Relaxed structures from a DFT study of B on C's site next to B on Si's site in SiC (F-43m)

They can include metastable forms and reference structures, such as a clean host or a free molecule. Learned potentials proposed many of the starting structures, and made any amorphous part.

A periodic cell (B2C127Si127, charge +1, net moment 1 μB), relaxed in HSE06:
256
Lattice="-8.6976 8.6976 8.6976 8.6976 -8.6976 8.6976 8.6976 8.6976 -8.6976" pbc="T T T"
Si 8.699 6.54 -6.528
C 5.435 7.609 -5.437
Si 4.35 4.35 -4.351
Si 8.702 4.354 -4.354
Si 6.527 6.525 -4.353
C 3.262 3.263 -3.262
C 7.616 3.268 -3.266
C 11.96 3.263 -3.262
C 5.44 5.436 -3.266
C 9.785 5.437 -3.261
C 3.261 7.609 -3.262
C 7.611 7.609 -3.262
C 5.436 9.782 -3.262
Si 4.351 2.18 -2.176
Si 8.706 2.186 -2.176
Si 13.047 2.173 -2.173
Si 2.174 4.35 -2.175
Si 6.526 4.35 -2.176
Si 10.874 4.351 -2.173
Si 4.35 6.522 -2.177
Si 8.698 6.522 -2.173
Si 6.522 8.693 -2.175
Si 4.342 10.856 -2.179
C 3.262 1.096 -1.086
C 7.624 1.103 -1.087
C 11.958 1.089 -1.087
C 1.086 3.263 -1.087
C 5.436 3.263 -1.088
C 9.789 3.267 -1.086
C 3.263 5.437 -1.089
C 7.61 5.436 -1.086
C 5.436 7.61 -1.087
C 3.259 9.781 -1.087
C 5.438 11.956 -1.1
Si 0.003 -0.003 0.017
Si 8.701 0.004 -0.002
Si 13.044 0 0
Si 2.174 2.181 0
Si 6.515 2.169 -0.002
Si 10.872 2.176 0.001
Si 4.348 4.35 -0.001
Si 8.695 4.347 0.001
Si -0.001 4.351 0
Si 2.174 6.522 -0.002
Si 6.523 6.521 0.001
Si 4.348 8.691 0
Si 2.165 10.857 -0.002
Si 0.013 13.081 -0.007
Si 4.42 12.966 0.095
C 1.167 14.231 1.003
C 7.612 -1.086 1.087
C 16.303 -1.085 1.088
C 1.084 1.092 1.088
C 5.415 1.071 1.083
C 9.785 1.088 1.088
C 14.132 1.087 1.088
C -1.088 3.262 1.088
C 3.26 3.263 1.087
C 7.603 3.257 1.087
C 11.959 3.262 1.09
C 1.088 5.436 1.085
C 5.435 5.437 1.087
C 9.784 5.435 1.09
C -1.088 7.609 1.088
C 3.263 7.609 1.089
C 7.611 7.61 1.089
C 1.085 9.781 1.088
C 5.436 9.783 1.089
C 3.25 11.947 1.101
C -1.071 11.979 1.083
Si 8.7 -2.174 2.173
Si 2.157 -0.002 2.17
Si 6.512 -0.004 2.168
Si 10.87 -0.004 2.171
Si 15.215 0.003 2.177
Si -0.004 2.18 2.177
Si 4.345 2.172 2.169
Si 8.691 2.169 2.171
Si 13.045 2.175 2.174
Si -2.175 4.35 2.174
Si 6.517 4.345 2.172
Si 10.87 4.348 2.175
Si 2.175 4.351 2.174
Si 0.003 6.524 2.171
Si 4.351 6.522 2.178
Si 8.699 6.521 2.177
Si -2.17 8.704 2.17
Si 2.173 8.694 2.175
Si 6.529 8.691 2.182
Si 0.004 10.882 2.169
Si 4.354 10.854 2.193
Si 2.177 13.089 2.157
C 5.413 -1.093 3.24
C 3.259 1.076 3.249
C 1.092 11.981 3.24
C -1.076 14.136 3.249
C 3.26 -3.261 3.267
C 7.612 -3.26 3.264
C 11.958 -3.262 3.262
C 1.085 -1.085 3.263
C 9.783 -1.089 3.261
C -1.088 1.088 3.262
C 7.602 1.082 3.257
C 11.959 1.082 3.258
C -3.263 3.263 3.265
C 1.087 3.262 3.261
C 5.431 3.258 3.259
C 9.779 3.258 3.261
C -1.082 5.436 3.257
C 3.261 5.436 3.262
C 7.605 5.436 3.259
C -3.259 7.617 3.26
C 1.088 7.61 3.261
C 5.441 7.609 3.269
C -1.083 9.793 3.257
C 3.26 9.78 3.266
C -3.259 11.965 3.258
Si 6.509 -2.176 4.34
Si 10.871 -2.176 4.348
Si 4.343 -0.005 4.344
Si 8.689 -0.007 4.343
Si 13.045 -0.004 4.347
Si -2.176 2.175 4.349
Si 2.171 2.17 4.344
Si 6.514 2.168 4.344
Si 10.859 2.156 4.335
Si 0.003 4.35 4.347
Si 4.347 4.348 4.347
Si 8.679 4.339 4.338
Si -2.157 6.536 4.334
Si 2.175 6.523 4.349
Si 0.006 8.706 4.343
Si -2.168 10.881 4.344
Si 2.175 10.884 4.341
Si 8.7 -4.352 4.354
Si 4.347 -4.348 4.353
Si 2.172 -2.173 4.354
Si -0.003 0.002 4.353
Si 6.531 6.521 4.361
Si 4.351 8.694 4.355
C 7.612 -5.439 5.44
C 5.434 -3.263 5.436
C 9.783 -3.261 5.436
C 3.26 -1.088 5.436
C 7.599 -1.091 5.429
C 1.087 1.086 5.436
C 5.429 1.081 5.432
C 9.776 1.081 5.434
C 11.959 3.244 5.425
C -1.086 3.261 5.436
C 3.261 3.257 5.432
C 7.601 3.255 5.434
C -3.243 5.438 5.422
C 1.087 5.436 5.436
C 5.435 5.435 5.437
C 9.763 5.436 5.428
C -1.082 7.619 5.434
C 3.26 7.61 5.437
C -3.255 9.795 5.433
C 1.09 9.795 5.429
C 5.439 9.782 5.44
C 7.63 7.604 5.459
Si 8.702 -6.527 6.528
Si 6.523 -4.35 6.525
Si 4.346 -2.177 6.525
Si 8.691 -2.176 6.52
Si 2.175 -0.001 6.525
Si 6.511 -0.009 6.521
Si 10.867 -0.006 6.52
Si 8.667 2.147 6.521
Si 0.003 2.175 6.522
Si 4.347 2.171 6.522
Si 2.174 4.347 6.521
Si 6.518 4.346 6.522
Si 10.773 4.257 6.485
Si -2.161 4.356 6.518
Si 0.005 6.528 6.52
Si 4.347 6.522 6.524
Si -4.262 6.625 6.481
Si -2.149 8.729 6.52
Si 2.175 8.703 6.52
Si 6.527 8.692 6.528
Si 8.716 6.513 6.566
Si -6.513 8.68 6.565
B -5.357 5.364 7.472
C 5.439 -5.44 7.611
C 3.262 -3.263 7.612
C 7.608 -3.262 7.611
C 1.087 -1.088 7.611
C 5.43 -1.091 7.612
C 9.781 -1.089 7.609
C -1.086 1.085 7.608
C 3.261 1.087 7.611
C 7.594 1.072 7.611
C 9.741 3.224 7.617
C 1.087 3.261 7.611
C 5.434 3.261 7.609
C -1.086 5.438 7.61
C 3.26 5.434 7.608
C 7.601 5.435 7.612
C 1.088 7.613 7.609
C 5.434 7.611 7.611
C -3.225 7.656 7.615
C -7.526 7.526 7.708
Si 6.526 -6.527 8.701
Si 4.35 -4.35 8.7
Si 2.175 -2.176 8.7
Si 6.521 -2.175 8.698
Si 0.003 -0.004 8.701
Si 4.35 0.002 8.699
Si 8.693 -0.005 8.697
Si -2.159 2.158 8.709
Si 2.175 2.174 8.698
Si 6.528 2.182 8.696
Si 0.005 4.349 8.697
Si 4.347 4.349 8.696
Si -2.163 6.532 8.693
Si 2.174 6.523 8.696
Si 6.516 6.524 8.698
Si -4.384 8.684 8.689
B -6.774 6.772 8.953
C -5.534 7.53 9.7
C 5.435 -3.262 9.787
C 3.262 -1.086 9.787
C 1.087 1.086 9.786
C 5.44 1.094 9.784
C -1.088 3.261 9.786
C 3.26 3.263 9.784
C -3.255 5.446 9.794
C 1.087 5.434 9.786
C 5.434 5.437 9.784
C 3.261 7.609 9.783
Si 4.35 -2.172 10.873
Si 2.176 -0.001 10.874
Si 0.005 2.168 10.879
Si 4.351 2.181 10.868
Si -2.16 4.341 10.889
Si 2.175 4.346 10.875
Si 6.526 4.353 10.867
Si -4.394 6.519 10.854
Si 4.346 6.522 10.871
C 3.261 -3.261 11.964
C 1.089 -1.09 11.965
C -1.084 1.083 11.966
C 3.261 1.095 11.954
C -3.262 3.26 11.961
C 1.087 3.256 11.966
Si 4.346 -4.345 13.045
Si 4.358 0.021 13.033
Si 2.179 -2.177 13.052
Si 0.007 -0.007 13.059
Si -2.17 2.169 13.054
Si 2.176 2.167 13.058
C 3.262 -1.06 14.12
C 1.092 1.068 14.156
C -1.076 1.076 16.31

A periodic cell (B2C127Si127), relaxed in HSE06:
256
Lattice="-8.6976 8.6976 8.6976 8.6976 -8.6976 8.6976 8.6976 8.6976 -8.6976" pbc="T T T"
Si 6.521 8.699 -6.522
C 9.751 7.611 -5.412
C 7.601 9.789 -5.432
Si 6.531 6.525 -4.359
Si 10.871 6.522 -4.353
Si 4.348 8.699 -4.347
Si 8.678 8.698 -4.335
Si 6.516 10.876 -4.345
C 5.441 5.437 -3.271
C 9.785 5.436 -3.262
C 7.599 7.611 -3.252
C 5.43 9.789 -3.258
C 3.259 11.97 -3.251
Si 2.175 4.348 -2.176
Si 10.872 4.347 -2.175
Si 6.527 4.352 -2.181
Si 4.351 6.522 -2.178
Si 8.696 6.524 -2.175
Si 2.175 8.696 -2.174
Si 6.515 8.699 -2.17
Si 4.345 10.877 -2.169
C 1.087 3.261 -1.087
C 5.438 3.265 -1.094
C 9.785 3.262 -1.088
C 14.139 3.253 -1.086
C 3.263 5.435 -1.089
C 7.611 5.437 -1.088
C 1.089 7.609 -1.085
C 5.432 7.609 -1.085
C 3.26 9.784 -1.087
C 7.601 9.79 -1.086
C 5.414 11.978 -1.083
C 3.162 14.215 -1.006
C 1.168 16.209 -1.006
B 1.921 14.967 -0.253
Si 13.045 -0.001 0.002
Si 2.173 2.17 -0.001
Si 6.534 2.185 -0.008
Si 10.871 2.173 -0.001
Si -0.002 4.348 0
Si 4.349 4.347 -0.002
Si 8.701 4.352 -0.002
Si 2.176 6.521 0.001
Si 6.522 6.522 -0.001
Si 0 8.696 0
Si 4.348 8.696 0.002
Si 2.174 10.869 0
Si 6.513 10.88 0.002
Si 4.313 13.069 0.011
Si 0.022 17.359 0.011
C 1.168 14.215 0.988
C 11.957 -1.086 1.089
C 16.301 -1.087 1.087
C 1.053 1.112 1.087
C 5.453 1.104 1.087
C 9.783 1.087 1.087
C 14.133 1.087 1.088
C 3.26 3.259 1.086
C 7.616 3.267 1.086
C 11.958 3.261 1.086
C 1.085 5.435 1.088
C 5.436 5.434 1.087
C 9.787 5.438 1.086
C -1.088 7.609 1.086
C 3.263 7.609 1.089
C 7.609 7.61 1.086
C 1.088 9.784 1.086
C 5.435 9.784 1.088
C -1.076 11.971 1.084
C 3.261 11.952 1.087
B 3.383 -0.966 1.208
Si 2.186 13.069 2.138
Si 0.022 15.232 2.138
Si 13.045 -2.173 2.173
Si 2.094 0.043 2.217
Si 6.522 -0.002 2.172
Si 10.87 0.002 2.176
Si -0.02 2.188 2.175
Si 4.346 2.174 2.172
Si 8.697 2.174 2.173
Si 13.045 2.176 2.175
Si 2.172 4.347 2.175
Si 6.523 4.349 2.173
Si 10.872 4.349 2.172
Si -0.004 6.522 2.176
Si 4.35 6.521 2.176
Si 8.698 6.524 2.172
Si -2.173 8.699 2.173
Si 2.176 8.696 2.173
Si 6.525 8.697 2.175
Si 0.005 10.877 2.17
Si 4.35 10.87 2.176
Si -2.17 13.052 2.17
C 1.092 11.978 3.239
C -1.069 14.138 3.239
C 5.453 -1.088 3.279
C 9.783 -1.088 3.261
C 14.133 -1.086 3.261
C 3.261 1.104 3.279
C 7.61 1.087 3.261
C 11.958 1.091 3.265
C 1.08 3.265 3.264
C 5.435 3.262 3.261
C 9.785 3.262 3.261
C 14.127 3.266 3.265
C -1.096 5.437 3.267
C 3.261 5.434 3.261
C 7.611 5.436 3.261
C 1.089 7.609 3.258
C 5.44 7.609 3.265
C -1.083 9.789 3.255
C 3.263 9.784 3.261
C 7.614 9.779 3.265
C 5.44 11.951 3.266
C 3.262 14.1 3.286
Si 10.871 -2.175 4.348
Si 4.346 -0.002 4.348
Si 8.697 -0.001 4.349
Si 6.521 2.173 4.347
Si 4.348 4.349 4.349
Si 8.695 4.347 4.345
Si 2.173 6.522 4.348
Si -4.347 8.699 4.347
Si 0.005 8.699 4.34
Si -2.17 10.876 4.342
Si 2.176 10.88 4.339
Si 0.006 13.052 4.338
Si 6.534 -2.182 4.359
Si 2.167 2.185 4.36
Si 10.869 2.179 4.353
Si -4.353 4.354 4.353
Si -0.007 4.352 4.352
Si -2.184 6.525 4.357
Si 6.527 6.521 4.353
Si 4.349 8.697 4.35
Si 6.527 10.865 4.353
Si 4.349 13.027 4.363
C 5.438 -3.269 5.439
C 9.785 -3.263 5.436
C 3.26 -1.089 5.433
C 7.616 -1.088 5.442
C 11.958 -1.088 5.435
C 1.08 1.09 5.439
C 5.435 1.087 5.436
C 9.785 1.087 5.436
C -1.096 3.266 5.441
C 3.261 3.267 5.442
C 7.61 3.261 5.435
C 1.086 5.437 5.436
C 5.435 5.436 5.436
C 9.783 5.434 5.432
C -1.078 7.611 5.424
C 3.26 7.61 5.435
C 7.621 7.608 5.447
C -3.257 9.789 5.427
C 1.088 9.79 5.427
C 5.44 9.779 5.44
C 3.262 11.948 5.445
C -1.083 11.964 5.428
C -3.284 5.441 5.454
Si 6.527 -4.355 6.526
Si 4.349 -2.177 6.521
Si 8.701 -2.176 6.526
Si 2.172 0.001 6.521
Si 6.523 -0.001 6.523
Si -0.007 2.178 6.526
Si 4.348 2.174 6.523
Si 8.695 2.171 6.521
Si 6.519 4.347 6.521
Si -2.185 4.355 6.529
Si 2.172 4.352 6.526
Si 10.858 4.355 6.529
Si -4.385 6.535 6.545
Si -0.001 6.524 6.522
Si 4.347 6.524 6.524
Si 8.703 6.51 6.529
Si -6.512 8.662 6.545
Si -2.161 8.698 6.503
Si 2.173 8.7 6.52
Si 6.528 8.694 6.529
Si -4.348 10.886 6.503
Si 0.003 10.876 6.517
Si 4.35 10.864 6.528
C 3.263 -3.263 7.609
C 7.611 -3.263 7.611
C 1.085 -1.086 7.609
C 5.436 -1.088 7.609
C 3.261 1.087 7.609
C 7.611 1.087 7.611
C 1.086 3.262 7.611
C 5.435 3.262 7.611
C 9.783 3.258 7.608
C -1.088 5.436 7.61
C 3.26 5.438 7.612
C 7.607 5.434 7.608
C -3.237 7.611 7.576
C 1.086 7.612 7.609
C 5.435 7.609 7.611
C -5.436 9.809 7.576
C -1.084 9.787 7.603
C 3.26 9.781 7.613
C 7.629 9.763 7.615
Si -4.306 8.74 8.617
Si 6.531 -6.533 8.699
Si 4.351 -4.352 8.696
Si 2.176 -2.173 8.695
Si 6.522 -2.175 8.696
Si -0.004 0.002 8.696
Si 4.35 0.002 8.695
Si 2.173 2.173 8.696
Si 6.527 2.179 8.695
Si -0.001 4.347 8.698
Si 4.347 4.349 8.698
Si 8.703 4.355 8.684
Si -2.179 6.522 8.696
Si 2.172 6.525 8.699
Si 6.52 6.523 8.698
Si -0.002 8.698 8.695
C 7.599 -5.427 9.786
C 5.432 -3.259 9.783
C 3.263 -1.085 9.783
C 1.089 1.083 9.783
C 5.44 1.091 9.783
C -1.078 3.25 9.786
C 3.26 3.261 9.784
C -3.237 5.402 9.785
C 1.086 5.434 9.786
C 5.435 5.437 9.783
C -1.09 7.609 9.783
Si 6.515 -4.344 10.873
Si 4.348 -2.173 10.87
Si 2.176 -0.001 10.87
Si 0.005 2.166 10.873
Si 4.35 2.176 10.871
Si -2.161 4.329 10.872
Si 2.173 4.346 10.874
Si -4.306 6.443 10.915
Si -0.002 6.521 10.872
C 3.26 -3.261 11.958
C 1.088 -1.089 11.958
C 5.435 -1.086 11.958
C 3.263 1.087 11.958
C 1.088 3.253 11.964
C 5.44 3.266 11.953
C -1.084 5.429 11.962
C 3.26 5.438 11.955
Si 2.174 -2.174 13.043
Si 0.003 4.342 13.05
Si 4.35 4.354 13.038
Si 0.005 -0.004 13.051
Si 2.176 2.165 13.055
C 3.261 -1.087 14.126
C -1.083 3.253 14.138
C 3.262 3.271 14.122
C 1.092 1.065 14.152
Si 0.006 2.164 15.227

A periodic cell (B2C127Si127, charge -1, net moment 1 μB), relaxed in HSE06:
256
Lattice="-8.6976 8.6976 8.6976 8.6976 -8.6976 8.6976 8.6976 8.6976 -8.6976" pbc="T T T"
C 7.609 7.611 -7.61
Si 6.528 8.696 -6.525
C 5.436 7.611 -5.437
C 9.756 7.613 -5.412
C 7.603 9.789 -5.432
Si 6.532 6.524 -4.358
Si 10.87 6.522 -4.358
Si 4.349 8.698 -4.348
Si 8.686 8.695 -4.342
Si 6.519 10.874 -4.347
C 5.44 5.437 -3.269
C 9.784 5.435 -3.261
C 3.261 7.61 -3.262
C 7.6 7.612 -3.253
C 5.431 9.788 -3.259
C 3.257 11.968 -3.253
Si 6.525 4.349 -2.179
Si 10.872 4.347 -2.177
Si 4.35 6.522 -2.177
Si 8.696 6.523 -2.177
Si 2.174 8.698 -2.174
Si 6.517 8.699 -2.171
Si 4.344 10.879 -2.171
Si 2.172 13.066 -2.155
C 11.958 1.083 -1.085
C 1.086 3.262 -1.088
C 5.438 3.264 -1.093
C 9.785 3.261 -1.088
C 14.138 3.255 -1.086
C 3.262 5.435 -1.089
C 7.61 5.436 -1.088
C 1.088 7.609 -1.086
C 5.432 7.61 -1.085
C 3.26 9.785 -1.087
C 7.603 9.789 -1.086
C 5.418 11.974 -1.084
C 3.178 14.199 -1.022
C 1.153 16.225 -1.022
B 2.035 15.081 -0.139
Si 13.047 -0.002 0.001
Si 2.173 2.165 -0.001
Si 6.523 2.174 -0.003
Si 10.871 2.173 0
Si 4.348 4.344 -0.001
Si 8.698 4.349 -0.001
Si 2.175 6.521 0
Si 6.522 6.522 0
Si 0 8.698 0
Si 4.347 8.699 0.001
Si 2.175 10.877 0
Si 0.02 13.066 -0.002
C 1.153 14.199 1.004
C 11.958 -1.086 1.088
C 1.058 1.111 1.089
C 5.442 1.093 1.081
C 9.783 1.087 1.087
C 14.134 1.086 1.088
C 3.26 3.259 1.085
C 7.612 3.264 1.085
C 11.959 3.261 1.087
C 1.086 5.435 1.088
C 5.435 5.434 1.087
C 9.786 5.437 1.086
C -1.088 7.61 1.087
C 3.262 7.609 1.088
C 7.61 7.61 1.087
C 1.088 9.785 1.086
C 5.435 9.785 1.088
C -1.079 11.968 1.082
C 3.262 11.958 1.087
Si 2.179 13.079 2.141
Si 0.033 15.226 2.141
Si 13.047 -2.173 2.173
Si 2.133 -0.001 2.174
Si 6.511 -0.005 2.169
Si 10.87 0.001 2.176
Si -0.011 2.181 2.172
Si 4.344 2.162 2.169
Si 8.695 2.173 2.174
Si 13.047 2.175 2.175
Si 2.173 4.344 2.174
Si 6.522 4.346 2.174
Si 10.872 4.349 2.175
Si -0.003 6.522 2.176
Si 4.35 6.521 2.176
Si 8.698 6.523 2.175
Si -2.174 8.698 2.175
Si 2.175 8.699 2.173
Si 6.524 8.698 2.175
Si 0.004 10.879 2.17
Si 4.347 10.877 2.173
Si -2.167 13.05 2.17
C 1.091 11.974 3.244
C -1.072 14.137 3.244
C 11.958 -3.259 3.258
C 5.442 -1.094 3.267
C 9.783 -1.088 3.261
C 3.255 1.093 3.267
C 7.608 1.085 3.259
C 11.958 1.09 3.264
C 1.082 3.264 3.263
C 5.434 3.259 3.259
C 9.784 3.262 3.261
C 14.128 3.265 3.264
C -1.094 5.437 3.266
C 3.261 5.434 3.261
C 7.61 5.435 3.261
C -3.263 7.611 3.262
C 1.089 7.61 3.258
C 5.438 7.609 3.264
C -1.084 9.788 3.256
C 3.262 9.785 3.26
C 7.614 9.78 3.264
C 5.44 11.952 3.265
C 3.264 14.105 3.285
Si 6.523 -2.177 4.348
Si 10.871 -2.175 4.347
Si 4.344 -0.005 4.337
Si 8.695 0 4.348
Si 2.171 2.174 4.348
Si 6.521 2.172 4.346
Si 4.349 4.346 4.348
Si 2.174 6.522 4.347
Si 0.003 8.699 4.342
Si 4.349 8.698 4.349
Si -2.172 10.874 4.344
Si 2.175 10.881 4.339
Si 0.005 13.051 4.339
Si 10.871 2.18 4.354
Si -0.004 4.349 4.351
Si 8.698 4.35 4.351
Si -4.353 4.353 4.356
Si -2.184 6.524 4.358
Si 6.529 6.522 4.354
Si -4.35 8.696 4.353
Si 6.525 10.868 4.351
Si 4.346 13.035 4.356
C 5.438 -3.267 5.439
C 9.785 -3.262 5.436
C 3.26 -1.089 5.434
C 7.612 -1.089 5.438
C 1.082 1.089 5.439
C 5.434 1.085 5.433
C 9.784 1.087 5.436
C -1.093 3.265 5.439
C 3.26 3.264 5.438
C 7.609 3.261 5.435
C 1.087 5.436 5.436
C 5.435 5.435 5.436
C 9.783 5.434 5.435
C -5.436 7.611 5.435
C -1.079 7.612 5.426
C 3.261 7.61 5.435
C 7.619 7.606 5.445
C -3.258 9.789 5.429
C 1.088 9.789 5.429
C 5.439 9.78 5.439
C 3.263 11.949 5.444
C -1.084 11.963 5.43
C -3.279 5.44 5.451
Si 6.525 -4.353 6.524
Si 10.872 -4.351 6.522
Si 4.348 -2.176 6.518
Si 8.698 -2.175 6.523
Si 2.173 -0.001 6.518
Si 6.522 0 6.52
Si -0.004 2.176 6.524
Si 4.349 2.173 6.52
Si 8.698 2.176 6.524
Si 2.174 4.349 6.523
Si 6.525 4.35 6.524
Si -2.185 4.353 6.528
Si -0.002 6.523 6.522
Si 4.349 6.523 6.524
Si 8.717 6.521 6.543
Si -2.168 8.695 6.512
Si 2.173 8.699 6.52
Si 6.53 8.693 6.527
Si -4.351 10.879 6.512
Si 0 10.874 6.519
Si 4.35 10.866 6.526
Si -4.382 6.528 6.556
Si -6.519 8.665 6.556
C 3.262 -3.263 7.609
C 7.61 -3.262 7.611
C 1.086 -1.086 7.609
C 5.435 -1.088 7.609
C 3.261 1.087 7.609
C 7.61 1.087 7.609
C 1.087 3.261 7.611
C 5.435 3.262 7.609
C 9.783 3.261 7.609
C -1.087 5.435 7.61
C 3.26 5.437 7.611
C 7.609 5.435 7.609
C -3.238 7.613 7.582
C 1.086 7.611 7.609
C 5.436 7.609 7.611
C -5.434 9.809 7.581
C -1.085 9.787 7.605
C 7.625 9.767 7.614
Si 6.532 -6.533 8.698
Si 4.35 -4.352 8.696
Si 8.696 -4.351 8.697
Si 2.175 -2.174 8.696
Si 6.522 -2.175 8.696
Si -0.003 0.002 8.696
Si 4.35 0.001 8.696
Si -2.184 2.184 8.698
Si 2.174 2.173 8.696
Si 6.529 2.18 8.696
Si -0.002 4.347 8.697
Si 4.349 4.349 8.697
Si -4.382 4.382 8.702
Si -2.184 6.522 8.696
Si 2.172 6.524 8.698
Si 6.528 6.524 8.698
Si -8.665 8.665 8.702
Si -4.35 8.697 8.657
Si -0.005 8.697 8.696
B -5.477 7.569 9.744
C 7.6 -5.428 9.786
C 5.432 -3.259 9.784
C 3.262 -1.086 9.784
C 1.089 1.083 9.784
C 5.438 1.09 9.783
C -1.079 3.251 9.786
C 3.261 3.261 9.784
C -3.238 5.407 9.787
C 1.086 5.435 9.786
C 5.436 5.437 9.783
C -1.09 7.609 9.783
Si 6.517 -4.346 10.873
Si 4.347 -2.173 10.873
Si 2.175 -0.002 10.873
Si 0.003 2.168 10.873
Si 4.35 2.175 10.872
Si -2.168 4.338 10.87
Si 2.173 4.346 10.874
Si -4.35 6.482 10.871
Si -0.005 6.522 10.871
C 3.26 -3.261 11.959
C 1.088 -1.089 11.959
C 3.262 1.086 11.959
C 1.088 3.255 11.963
C 5.439 3.265 11.954
C -1.085 5.43 11.961
Si 0 4.345 13.048
Si 4.35 4.352 13.04
Si 2.175 -2.174 13.051
Si 0.004 -0.004 13.054
Si 2.175 2.165 13.056
C 1.091 1.07 14.149
C -1.084 3.256 14.137
C 3.263 3.27 14.123
Si 0.005 2.164 15.225
